Relaxed structures: amorphous Mo55B17Ni17Co11

A learned potential made each cell by melting and quenching, and DFT then relaxed it at 0 K.

A cell of the glass, with its volume free (17 B, 11 Co, 55 Mo and 17 Ni atoms), relaxed in r2SCAN:
100
Lattice="10.8258 0 0 0 10.8258 0 0 0 10.8258" pbc="T T T"
B 2.476 10.424 0.047
Co 8.868 8.351 0.091
Ni 0.697 4.727 0.212
Ni 3.292 8.605 0.198
B 9.161 1.21 0.271
Mo 0.533 8.871 0.45
Mo 0.665 0.718 0.735
Mo 7.772 3.062 0.707
Mo 6.108 8.495 0.732
Mo 7.414 0.101 0.953
Mo 4.698 10.743 0.96
Mo 7.452 6.203 1.096
Ni 4.112 6.668 1.336
B 9.554 10.315 1.311
Mo 3.268 1.974 1.379
Co 10.264 6.671 1.411
Mo 5.091 4.344 1.551
Ni 9.467 4.383 1.849
Co 2.42 5.023 1.809
Co 0.936 3.116 1.992
Ni 2.493 10.13 1.983
B 4.094 8.639 2.108
Mo 1.894 7.488 2.213
Mo 9.722 1.667 2.398
Mo 6.17 1.957 2.544
Mo 8.451 8.487 2.539
Co 6.935 4.632 3.082
Mo 5.826 7.096 3.114
Mo 0.132 9.763 3.084
B 10.502 7.531 3.247
Mo 5.793 9.809 3.282
Mo 3.228 3.427 3.518
Mo 0.403 5.334 3.46
Mo 1.519 1.028 3.606
Mo 4.1 0.905 3.729
B 5.056 4.79 3.848
Ni 3.456 6.143 3.833
Mo 8.656 6.158 3.835
Mo 8.322 10.725 3.84
B 0.248 2.93 3.924
Mo 8.36 2.918 4.038
Mo 3.034 9.1 4.158
Co 1.139 7.637 4.722
Co 7.355 8.31 4.908
Co 6.045 3.35 4.994
B 5.311 8.357 5.025
Ni 6.424 0.929 5.116
B 1.039 9.903 5.245
Mo 9.817 8.701 5.276
Mo 10.377 1.089 5.379
Ni 10.191 3.867 5.427
Mo 5.933 6.064 5.522
B 9.989 5.873 5.583
B 6.439 9.858 5.648
Co 4.548 10.146 5.726
Mo 1.484 5.373 5.793
Mo 3.819 4.333 5.851
Ni 4.346 1.869 5.957
Mo 1.723 2.62 5.963
Mo 3.456 7.44 6.063
Co 8.041 4.655 6.283
Mo 8.075 2.128 6.529
B 10.803 7.11 6.534
B 1.15 8.594 6.63
Mo 2.479 0.116 6.675
Mo 8.356 7.094 6.807
Mo 8.234 10.199 6.894
Co 0.014 10.179 7.112
Mo 5.864 8.282 7.31
Ni 10.348 2.818 7.51
Mo 6.035 3.603 7.541
Mo 5.556 0.575 7.722
B 9.693 0.958 7.743
Ni 1.527 6.945 7.803
Mo 10.261 5.327 7.855
Mo 4.058 5.672 7.932
B 6.337 6.055 7.862
Mo 3.677 2.66 8.24
B 7.904 5.373 8.247
Mo 1.696 4.238 8.284
Ni 3.434 8.175 8.339
Mo 1.126 1.254 8.455
Mo 10.062 8.082 8.524
Ni 8.436 3.596 8.694
Mo 1.587 9.439 9.029
Mo 7.752 1.374 9.2
Mo 7.358 9.428 9.166
Ni 7.471 7.056 9.315
Ni 4.843 9.55 9.429
Ni 3.423 0.571 9.459
Mo 9.781 10.509 9.593
Mo 5.005 6.98 9.835
Mo 6.4 4.744 9.914
B 6.011 0.194 9.962
Mo 10.296 2.812 10.163
Mo 9.249 5.576 10.237
Mo 1.863 6.666 10.22
Ni 1.952 2.623 10.311
Mo 5.328 2.233 10.384
Mo 3.457 4.582 10.438

A cell of the glass, with its volume free (17 B, 11 Co, 55 Mo and 17 Ni atoms), relaxed in r2SCAN:
100
Lattice="10.8361 0 0 0 10.8361 0 0 0 10.8361" pbc="T T T"
B 3.284 4.279 0.043
Mo 1.572 5.733 0.039
Ni 9.743 6.198 0.124
Mo 2.438 2.119 0.238
Co 4.792 8.029 0.261
Mo 6.747 6.41 0.587
Mo 8.46 10.614 0.686
Ni 0.127 0.721 0.8
Mo 6.79 1.68 0.802
B 6.585 8.709 0.815
Mo 5.293 3.718 0.884
Mo 8.213 4.228 0.883
Mo 10.506 8.798 0.976
Mo 3.744 10.13 1.141
Mo 2.33 7.857 1.445
B 0.264 6.747 1.552
Mo 4.146 5.859 1.653
B 1.418 9.935 1.661
B 0.655 2.516 1.775
Co 4.437 1.573 2.032
Mo 9.277 2.139 2.036
Ni 6.114 10.316 1.99
Mo 2.55 3.727 2.226
Co 7.972 8.658 2.222
Mo 10.654 4.753 2.274
B 6.966 3.326 2.553
Ni 5.569 7.828 2.629
Mo 1.964 0.9 2.718
Mo 8.609 6.429 2.657
Co 6.49 5.308 2.857
Co 8.175 0.151 3.077
Mo 10.394 10.11 3.199
Ni 0.014 7.579 3.314
Co 4.751 3.66 3.38
Mo 1.84 5.888 3.377
B 3.603 7.287 3.416
Ni 4.322 10.493 3.603
Ni 8.645 3.954 3.681
Mo 2.213 9.043 3.712
Mo 6.305 1.572 3.777
Mo 0.515 2.993 4.123
B 6.706 7.127 4.225
B 6.632 3.79 4.276
Mo 6.797 9.61 4.405
Co 9.284 1.629 4.458
Mo 3.586 1.761 4.607
Mo 4.829 5.775 4.718
Mo 8.748 7.93 4.823
Mo 0.928 0.455 5.049
Ni 2.881 4.106 4.955
Mo 4.68 8.395 5.032
Ni 7.47 5.368 5.25
B 5.243 0.181 5.393
B 9.599 3.682 5.407
Mo 10.217 5.967 5.378
Co 0.349 8.623 5.466
Mo 2.365 6.923 5.648
Mo 9.142 10.357 5.801
Mo 5.4 3.219 6.092
Mo 7.243 1.301 6.246
Mo 3.039 9.904 6.258
Co 6.703 7.405 6.43
Mo 0.869 4.415 6.52
Mo 10.168 1.952 6.732
Mo 2.194 2.121 6.842
B 8.492 6.331 6.789
Co 6.011 9.788 6.918
Ni 3.529 4.876 7.093
B 0.638 7.606 7.205
Mo 4.535 1.06 7.367
Mo 8.485 3.957 7.368
Mo 4.241 7.368 7.389
Ni 5.915 5.219 7.465
Mo 0.733 10.11 7.519
Mo 9.33 8.312 7.558
B 2.232 8.452 7.943
B 9.459 0.259 7.981
Ni 1.929 6.315 8.156
B 10.525 3.476 8.409
Mo 10.217 5.753 8.427
Ni 7.786 10.21 8.524
Mo 6.614 1.53 8.776
Mo 4.382 3.256 8.95
Mo 6.131 8.096 8.916
Mo 4.022 9.903 8.894
B 2.863 1.315 8.961
Mo 0.596 1.437 9.042
Mo 1.935 3.947 8.987
Mo 7.727 6.138 8.956
Mo 0.474 7.954 9.49
Ni 6.785 3.941 9.609
Mo 4.517 5.785 9.648
Mo 8.902 2.122 9.656
Ni 2.952 7.797 9.727
Ni 10.031 10.242 9.656
Mo 8.378 8.311 10.217
Mo 1.812 10.151 10.244
Co 4.555 1.158 10.302
Ni 6.119 10.187 10.375
Mo 10.699 3.53 10.755

A cell of the glass, with its volume free (17 B, 11 Co, 55 Mo and 17 Ni atoms), relaxed in r2SCAN:
100
Lattice="10.8181 0 0 0 10.8181 0 0 0 10.8181" pbc="T T T"
Ni 8.473 10.116 0.101
Mo 0.58 3.776 0.279
Ni 1.119 6.277 0.345
B 8.485 6.353 0.503
Mo 5.129 6.293 0.562
B 6.532 10.44 0.686
Mo 2.622 0.23 0.76
Mo 9.937 7.984 0.753
Mo 4.47 9.096 0.765
Co 5.146 1.119 0.87
Mo 1.633 8.725 0.872
Mo 7.017 8.043 1.008
Mo 3.012 4.675 1.172
Ni 10.619 10.436 1.188
B 3.086 7.071 1.283
Mo 7.767 1.725 1.381
B 9.414 3.453 1.416
Mo 7.299 4.825 1.516
B 4.263 2.766 1.666
Co 10.028 5.459 1.756
Ni 1.976 2.342 1.987
B 5.098 4.49 2.067
Mo 10.309 1.725 2.72
Ni 1.568 6.617 2.655
Mo 8.51 9.719 2.674
Ni 6.065 2.825 2.808
Mo 6.037 10.478 2.807
Co 4.02 6.317 2.974
Co 1.356 10.712 2.99
Mo 3.74 0.868 3.13
Mo 8.413 6.827 3.065
Mo 3.249 8.814 3.122
Mo 10.807 8.519 3.167
Mo 0.758 4.206 3.259
Mo 8.535 3.883 3.488
Mo 5.891 8.023 3.5
Mo 3.669 3.654 3.647
Ni 8.079 1.332 3.844
Mo 5.986 5.275 4.131
Mo 1.416 1.997 4.511
Ni 5.899 1.271 4.642
Ni 2.377 5.657 4.691
Mo 10.561 6.187 4.686
Mo 10.121 10.656 4.673
Ni 7.288 10.062 4.939
B 7.185 6.962 4.999
Mo 1.668 8.118 5.082
Mo 4.551 9.946 5.265
Co 2.152 10.508 5.256
B 2.427 3.849 5.446
Ni 4.189 7.126 5.394
Mo 9.534 2.916 5.524
Co 8.339 5.402 5.484
Mo 8.923 8.237 5.523
Mo 3.831 1.966 5.66
Mo 6.607 3.341 5.836
Co 0.572 4.22 5.93
Ni 8.306 0.874 6.157
Ni 6.29 8.35 6.197
Mo 4.344 4.62 6.442
B 0.142 7.52 6.638
Mo 0.517 1.105 6.899
Ni 0.655 9.461 6.932
B 9.609 10.329 7.014
Mo 5.952 0.812 7.059
Mo 6.577 6.112 7.073
Co 2.225 3.021 7.244
Mo 1.868 6 7.164
Mo 3.237 8.643 7.32
Ni 3.11 0.501 7.433
Mo 9.62 6.04 7.504
B 5.258 9.581 7.451
Co 8.26 4.061 7.568
B 4.107 6.579 7.595
B 9.706 8.56 7.624
Mo 7.586 9.769 7.905
B 6.278 4.208 8.138
Mo 9.06 1.562 8.267
B 6.946 2.677 8.298
Mo 4.594 2.605 8.36
Mo 10.809 3.738 8.39
Mo 0.569 7.741 8.938
Mo 5.574 7.893 8.925
Ni 4.95 5.362 8.987
Mo 1.469 1.665 9.244
Mo 10.335 10.155 9.228
Mo 2.789 4.316 9.274
B 0.952 5.572 9.268
Mo 2.169 9.863 9.336
Mo 8.427 7.855 9.409
Mo 4.698 10.661 9.402
Co 7.258 5.727 9.691
Mo 6.955 1.081 9.754
Mo 3.082 7.041 9.785
Ni 9.882 5.746 10.007
B 6.714 9.502 10.039
Mo 8.435 3.606 10.103
Co 3.248 2.418 10.738
Mo 5.667 3.507 10.695
Mo 9.979 1.601 10.811

A cell of the glass, with its volume free (17 B, 11 Co, 55 Mo and 17 Ni atoms), relaxed in r2SCAN:
100
Lattice="10.8408 0 0 0 10.8408 0 0 0 10.8408" pbc="T T T"
Mo 8.525 0.365 0.104
Mo 4.044 5.016 0.374
Ni 6.762 2.245 0.498
B 8.674 3.465 0.628
Co 4.594 9.26 0.736
Ni 1.535 6.106 0.784
Mo 3.737 2.684 0.988
B 10.314 6.463 1
Mo 10.056 8.829 0.985
B 6.403 10.604 1.324
B 5.657 3.702 1.39
Mo 3.05 0.237 1.548
Ni 8.501 5.381 1.514
Mo 1.683 8.915 1.547
Ni 6.032 5.743 1.686
Co 1.501 2.145 1.773
B 9.105 2.27 1.826
Mo 10.703 4.28 1.921
Mo 6.35 8.024 1.92
Mo 3.675 6.971 2.045
Co 8.12 9.55 2.141
Mo 10.454 0.491 2.297
Co 7.673 1.012 2.41
Ni 5.362 1.453 2.351
Mo 7.417 3.479 2.66
Mo 2.38 4.486 2.716
Ni 9.14 7.174 2.717
Mo 0.797 6.877 3.168
Co 5.874 10.015 3.374
B 4.175 0.251 3.473
Mo 4.954 4.297 3.516
Ni 7.213 5.815 3.688
Mo 3.397 8.945 3.739
Mo 10.358 9.235 3.768
Mo 1.745 0.137 3.87
Ni 9.17 2.321 4.007
Mo 0.714 2.836 4.039
Mo 3.476 2.251 4.148
Mo 9.463 4.949 4.27
Mo 8.192 0.003 4.435
Mo 5.359 7.321 4.395
Mo 7.789 8.325 4.352
Ni 6.14 1.792 4.675
Mo 3 6.301 4.682
B 9.852 7.297 4.991
Ni 7.301 3.883 5.244
B 5.835 5.363 5.383
Ni 4.522 10.832 5.379
Mo 10.733 0.385 5.674
B 1.738 1.752 5.711
Mo 0.443 5.664 5.813
Mo 1.088 8.304 5.764
Mo 2.46 4.054 6.003
Mo 7.846 6.392 6.121
Co 3.718 8.453 6.14
Mo 6.189 9.223 6.231
Ni 5.058 3.721 6.254
Mo 8.21 1.542 6.393
Co 10.709 2.879 6.36
Mo 9.132 9.162 6.537
Ni 3.538 1.855 6.643
B 2.574 6.781 6.769
Mo 2.524 10.517 6.779
Mo 4.836 6.496 7.139
B 6.901 3.179 7.157
Mo 9.022 4.282 7.264
Mo 5.642 1.327 7.568
B 1.158 7.094 7.742
B 2.509 8.345 7.814
Mo 9.831 6.959 7.899
Co 6.527 4.903 8
Mo 1.285 1.767 8.071
Co 0.76 4.654 8.094
Mo 0.478 9.54 8.069
Mo 7.186 7.886 8.3
Mo 9.751 0.822 8.388
Mo 7.302 10.587 8.384
Mo 4.686 9.237 8.515
B 3.534 0.831 8.573
Mo 3.32 3.425 8.635
B 10.398 3.126 8.728
B 8.124 5.771 8.751
Mo 2.817 6.013 8.889
B 4.874 5.075 9.098
Mo 8.067 2.622 9.164
Ni 9.184 9.223 9.375
Ni 5.463 3.078 9.544
Mo 2.544 9.865 9.696
Mo 0.576 7.598 9.921
Mo 9.789 4.884 10.046
Mo 5.468 7.023 10.053
Mo 5.072 0.634 10.271
Ni 2.355 1.423 10.268
Mo 1.517 3.862 10.537
Mo 6.925 4.74 10.516
Co 0.325 10.568 10.47
Mo 8.391 7.157 10.607
Co 3.112 7.691 10.599
Ni 6.857 9.338 10.574
Mo 10.48 2.138 10.824

A cell of the glass, with its volume free (17 B, 11 Co, 55 Mo and 17 Ni atoms), relaxed in r2SCAN:
100
Lattice="10.8465 0 0 0 10.8465 0 0 0 10.8465" pbc="T T T"
Mo 9.89 10.373 0.012
Ni 5.602 1.473 0.546
B 3.143 6.655 0.566
Mo 2.138 4.662 1.016
B 5.615 8.437 1.122
Ni 6.835 6.847 1.178
Mo 10.292 8.103 1.221
Ni 1.698 2.108 1.365
Mo 6.42 3.824 1.439
Ni 1.112 10.455 1.445
Mo 10.237 1.771 1.482
Mo 7.643 9.36 1.465
Ni 9.078 5.744 1.623
Mo 3.997 2.898 1.749
Mo 3.491 8.683 1.774
Mo 7.83 1.089 1.927
Co 8.77 3.541 2.236
Mo 4.474 5.894 2.322
Mo 1.63 6.871 2.292
Mo 5.421 10.532 2.331
Co 3.06 0.4 2.54
B 5.883 1.937 2.656
Mo 0.334 4.246 2.798
B 10.442 6.418 2.968
Mo 8.451 7.541 3.124
Mo 9.783 10.111 3.15
B 7.218 2.886 3.399
Mo 6.922 5.305 3.445
Mo 5.688 7.82 3.406
Co 2.564 2.544 3.711
B 10.634 8.031 3.717
Mo 1.72 9.285 3.792
Mo 0.748 0.997 3.86
Mo 2.76 4.917 3.979
B 4.095 9.456 3.996
Mo 5.043 3.423 4.085
Mo 9.286 2.287 4.35
Mo 9.3 5.163 4.445
Mo 7.149 9.577 4.422
Mo 6.626 1.198 4.718
Ni 0.807 6.53 4.749
Mo 3.387 7.354 4.739
Mo 3.857 0.68 4.9
B 9.13 8.442 5.031
Co 0.878 3.634 5.252
Ni 7.286 3.703 5.449
Ni 7.436 7.014 5.373
Mo 5.158 5.58 5.576
Mo 9.043 10.754 5.577
B 1.977 1.896 5.677
B 1.739 0.114 5.809
Mo 0.144 9.156 5.946
Ni 3.416 3.278 6.015
Mo 5.383 8.754 6.163
Ni 2.888 9.405 6.227
Ni 9.857 6.735 6.396
Ni 2.481 5.405 6.5
B 7.873 5.409 6.518
Co 5.505 2.269 6.599
Mo 9.662 3.948 6.691
Mo 0.094 1.33 6.772
Ni 8.215 1.872 6.771
B 4.828 0.252 6.857
Ni 1.467 7.435 7.123
Mo 8.229 8.405 7.267
Co 3.872 7.177 7.426
Mo 6.837 10.612 7.519
Mo 2.928 1.144 7.647
Mo 1.574 3.339 7.85
Mo 6.347 6.526 7.816
Co 0.414 5.469 8.003
Mo 7.017 3.717 8.064
Mo 4.47 4.53 8.2
Mo 1.323 9.976 8.309
Mo 9.426 10.628 8.331
B 6.053 8.669 8.454
Mo 4.075 9.661 8.545
Mo 8.951 5.775 8.637
B 7.73 1.508 8.703
B 2.583 7.988 8.696
Mo 9.688 2.609 8.867
Mo 10.491 7.946 8.915
Mo 5.354 1.405 8.967
Mo 2.445 5.807 9.366
Mo 7.798 8.368 9.821
Mo 0.852 1.159 9.879
Mo 3.186 2.808 10.016
B 5.577 3.408 10.048
Mo 6.853 5.375 10.118
Mo 4.772 7.417 10.051
Ni 7.566 0.231 10.238
Co 0.687 3.714 10.186
Co 7.573 2.627 10.418
Co 5.564 9.911 10.518
Ni 0.103 6.027 10.654
B 8.965 6.687 10.736
Mo 1.703 8.426 10.65
Mo 3.205 0.241 10.752
Co 9.271 4.192 10.774
Ni 4.442 4.91 10.842

A cell of the glass, with its volume free (17 B, 11 Co, 55 Mo and 17 Ni atoms), relaxed in r2SCAN:
100
Lattice="10.8217 0 0 0 10.8217 0 0 0 10.8217" pbc="T T T"
Ni 0.327 2.367 0.123
B 10.242 5.155 0.186
Mo 4.551 2.65 0.329
B 6.721 7.373 0.403
B 10.465 8.49 0.739
Mo 2.009 8.934 0.74
Mo 4.524 10.571 0.706
Mo 4.534 7.593 0.827
Ni 6.911 3.501 1.057
Ni 3.076 4.991 1.13
Co 0.287 0.318 1.36
Co 2.389 2.411 1.484
Mo 8.919 10.204 1.5
Mo 0.701 6.493 1.633
Mo 8.754 7.431 1.645
Mo 8.958 1.993 1.857
Ni 0.712 4.007 1.924
Mo 9.031 4.635 1.873
Mo 6.701 9.087 2.058
Mo 6.502 5.937 2.183
B 4.075 1.434 2.321
B 3.668 9.111 2.253
B 0.497 2.011 2.36
Mo 6.39 1.396 2.545
B 4.314 5.945 2.587
Mo 2.308 0.159 2.689
Ni 2.813 7.318 2.657
Mo 0.338 8.844 2.781
Mo 4.634 3.612 2.881
Ni 4.829 10.353 3.196
B 7.946 0.044 3.377
Ni 5.034 7.883 3.529
Mo 2.367 5.057 3.586
Mo 10.405 0.527 3.846
Mo 7.403 3.955 3.815
Mo 9.907 6.079 3.757
Mo 10.082 3.312 4.044
Mo 1.812 2.559 4.194
Mo 8.938 9.105 4.254
Ni 1.276 7.2 4.495
Mo 7.325 7.204 4.508
Mo 3.045 9.079 4.514
Mo 4.105 1.274 4.713
B 5.849 2.638 4.696
Mo 5.214 5.645 4.806
B 0.552 9.2 5.008
Mo 8.049 1.495 5.065
Mo 6.338 10.169 5.089
Mo 1.692 0.27 5.598
Mo 3.929 3.795 5.826
Mo 0.766 4.602 5.808
Co 8.776 5.236 5.778
Mo 10.254 7.422 6.041
Ni 10.684 2.02 6.116
Mo 2.901 6.261 6.065
B 9.051 3.343 6.279
Mo 5.012 8.131 6.376
Mo 6.628 3.889 6.525
Mo 10.044 10.33 6.455
Ni 4.11 10.513 6.672
Co 5.625 1.653 6.759
Co 6.775 6.379 6.783
Mo 2.011 8.644 6.848
Mo 7.78 8.885 6.887
Mo 2.49 2.191 7.088
B 10.074 5.307 7.274
Mo 8.374 1.612 7.66
Co 4.74 5.653 7.785
Co 2.474 4.625 8.006
B 3.615 7.327 7.951
Ni 8.566 4.239 8.126
Mo 0.894 6.467 8.102
Mo 8.696 6.808 8.141
Co 2.195 10.707 8.133
Mo 6.337 10.408 8.245
Mo 0.167 3.397 8.279
Co 10.119 8.769 8.251
Ni 4.487 3.396 8.445
Mo 0.147 0.923 8.545
B 6.677 5.214 8.533
B 8.864 10.413 8.584
Mo 4.391 0.983 8.991
Mo 5.958 7.551 9.037
B 10.057 5.242 9.221
Mo 3.86 9.181 9.179
Mo 6.74 2.893 9.28
Ni 1.361 8.646 9.26
Co 2.313 2.718 9.577
B 3.335 4.382 9.914
Mo 2.912 6.643 9.935
Mo 8.198 8.749 10.052
Ni 9.116 0.986 10.227
Co 1.166 4.827 10.209
Ni 10.354 7.091 10.191
Ni 10.571 9.958 10.247
Ni 9.109 3.397 10.369
Mo 8.002 5.667 10.391
Mo 2.14 0.489 10.527
Mo 5.38 5.201 10.486
Mo 6.768 0.714 10.801
